Relaxed structures: P-3m1 PtSe2(0001) on I41md NbP(103)

6 cells of PtSe2(0001) on 3 of NbP(103), with [1-210] along [3-1-1]; the film is strained by +4.4% and +0.5% in the plane and −3.4% along its normal. The learned potential PET-MAD placed the film on the substrate, for up to three pairs of terminations. DFT then relaxed up to 6 Å on each side of the interface, with the rest of the substrate held and the rest of the film rigid, and the same atoms of each slab alone.

The interface (30 Nb, 30 P, 18 Pt and 36 Se atoms), relaxed in r2SCAN+rVV10:
114
Lattice="1.6671 7.5827 0 -10.0029 0 0 0 0 40.32" pbc="T T F"
P -6.667 0.336 7.33
P -3.332 0.336 7.33
P 0.002 0.336 7.33
Nb -8.335 2.211 7.418
Nb -5 2.211 7.418
Nb -1.666 2.211 7.418
Nb -8.334 5.545 7.824
Nb -5 5.545 7.824
Nb -1.666 5.545 7.824
P -6.667 3.816 8.192
P -3.333 3.816 8.192
P 0.002 3.816 8.192
Nb -8.335 0.129 9.424
Nb -5.001 0.129 9.424
Nb -1.667 0.129 9.424
Nb -8.335 3.344 10.122
Nb -5.001 3.344 10.122
Nb -1.666 3.344 10.122
P -8.337 5.91 10.188
P -5.003 5.91 10.188
P -1.669 5.91 10.188
P -6.669 1.522 10.768
P -3.335 1.522 10.768
P -0.001 1.522 10.768
Nb -6.669 5.497 12.024
Nb -3.334 5.497 12.024
Nb 0 5.497 12.024
Nb -8.336 1.156 12.65
Nb -5.002 1.156 12.65
Nb -1.667 1.156 12.65
P -8.336 3.689 12.655
P -5.002 3.689 12.655
P -1.667 3.689 12.655
P -8.334 6.941 13.273
P -5.002 6.94 13.277
P -1.672 6.944 13.267
Nb -6.669 3.293 14.541
Nb -3.347 3.287 14.536
Nb -0.004 3.286 14.539
P -1.684 1.473 15.149
Nb -0.011 6.538 15.143
P -8.322 1.483 15.17
P -5.022 1.478 15.171
Nb -6.675 6.541 15.169
Nb -3.338 6.539 15.164
P -8.347 4.729 15.762
P -5.01 4.738 15.781
P -1.673 4.726 15.753
Nb -3.337 1.057 17.037
Nb -0.015 1.073 17.017
Nb -6.686 1.087 17.105
Nb -0.023 4.341 17.59
Nb -6.683 4.38 17.641
P -3.372 6.909 17.645
Nb -3.29 4.419 17.668
P -0.013 6.845 17.665
P -6.748 6.871 17.689
P -8.355 2.644 18.147
P -1.677 2.595 18.098
P -4.966 2.694 18.09
Se -2.802 5.384 20.238
Se -7.19 0.569 20.263
Se -6.446 4.358 20.341
Se -3.613 1.763 20.378
Se -0.028 3.245 20.375
Se 0.842 6.88 20.404
Pt -4.935 6.001 21.533
Pt -9.361 0.992 21.576
Pt -5.77 2.201 21.598
Pt -1.303 7.255 21.62
Pt -2.179 3.459 21.686
Pt -8.551 4.801 21.686
Se -5.152 0.069 22.795
Se -7.029 6.503 22.83
Se -1.506 1.339 22.873
Se -7.912 2.654 22.863
Se -4.364 3.893 22.892
Se -0.72 5.132 22.919
Se -7.346 0.477 25.352
Se -3.734 1.741 25.352
Se -0.122 3.004 25.352
Se -6.512 4.268 25.352
Se -2.9 5.532 25.352
Se 0.712 6.796 25.352
Pt -9.492 0.894 26.608
Pt -5.88 2.158 26.608
Pt -2.268 3.422 26.608
Pt -8.659 4.686 26.608
Pt -5.047 5.949 26.608
Pt -1.434 7.213 26.608
Se -5.247 0.046 27.861
Se -1.634 1.31 27.861
Se -8.025 2.574 27.861
Se -4.413 3.837 27.861
Se -0.801 5.101 27.861
Se -7.192 6.365 27.861
Se -7.435 0.43 30.506
Se -3.823 1.694 30.506
Se -0.21 2.957 30.506
Se -6.601 4.221 30.506
Se -2.989 5.485 30.506
Se 0.623 6.749 30.506
Pt -9.583 0.845 31.746
Pt -5.971 2.109 31.746
Pt -2.358 3.373 31.746
Pt -8.749 4.636 31.746
Pt -5.137 5.9 31.746
Pt -1.525 7.164 31.746
Se -1.73 1.259 33.003
Se -8.121 2.522 33.003
Se -4.508 3.786 33.003
Se -0.896 5.05 33.003
Se -7.287 6.314 33.003
Se -3.675 7.577 33.003

The strained slab of P-3m1 PtSe2(0001) alone (18 Pt and 36 Se atoms), relaxed in r2SCAN+rVV10:
54
Lattice="1.6671 7.5827 0 -10.0029 0 0 0 0 25.92" pbc="T T F"
Se -7.293 0.561 6.564
Se -3.681 1.824 6.564
Se -0.069 3.088 6.563
Se -6.46 4.351 6.563
Se -2.848 5.615 6.563
Se 0.765 6.878 6.564
Pt -9.443 0.974 7.82
Pt -5.832 2.237 7.819
Pt -2.219 3.501 7.819
Pt -8.61 4.765 7.819
Pt -4.997 6.028 7.818
Pt -1.385 7.292 7.819
Se -5.202 0.123 9.061
Se -1.59 1.387 9.061
Se -7.981 2.652 9.061
Se -4.369 3.915 9.06
Se -0.756 5.178 9.061
Se -7.146 6.442 9.06
Se -7.397 0.525 11.707
Se -3.785 1.788 11.707
Se -0.172 3.052 11.707
Se -6.563 4.316 11.707
Se -2.951 5.58 11.707
Se 0.661 6.843 11.707
Pt -9.543 0.942 12.962
Pt -5.931 2.206 12.962
Pt -2.319 3.47 12.962
Pt -8.71 4.733 12.962
Pt -5.097 5.997 12.962
Pt -1.485 7.261 12.962
Se -5.297 0.094 14.215
Se -1.685 1.357 14.215
Se -8.076 2.621 14.215
Se -4.464 3.885 14.215
Se -0.852 5.149 14.215
Se -7.242 6.413 14.215
Se -7.486 0.477 16.86
Se -3.873 1.741 16.86
Se -0.261 3.005 16.86
Se -6.652 4.269 16.86
Se -3.04 5.533 16.86
Se 0.572 6.796 16.86
Pt -9.634 0.893 18.1
Pt -6.021 2.156 18.1
Pt -2.409 3.42 18.1
Pt -8.8 4.684 18.1
Pt -5.188 5.948 18.1
Pt -1.576 7.211 18.1
Se -5.393 0.042 19.357
Se -1.781 1.306 19.357
Se -8.171 2.57 19.357
Se -4.559 3.834 19.357
Se -0.947 5.097 19.357
Se -7.338 6.361 19.357
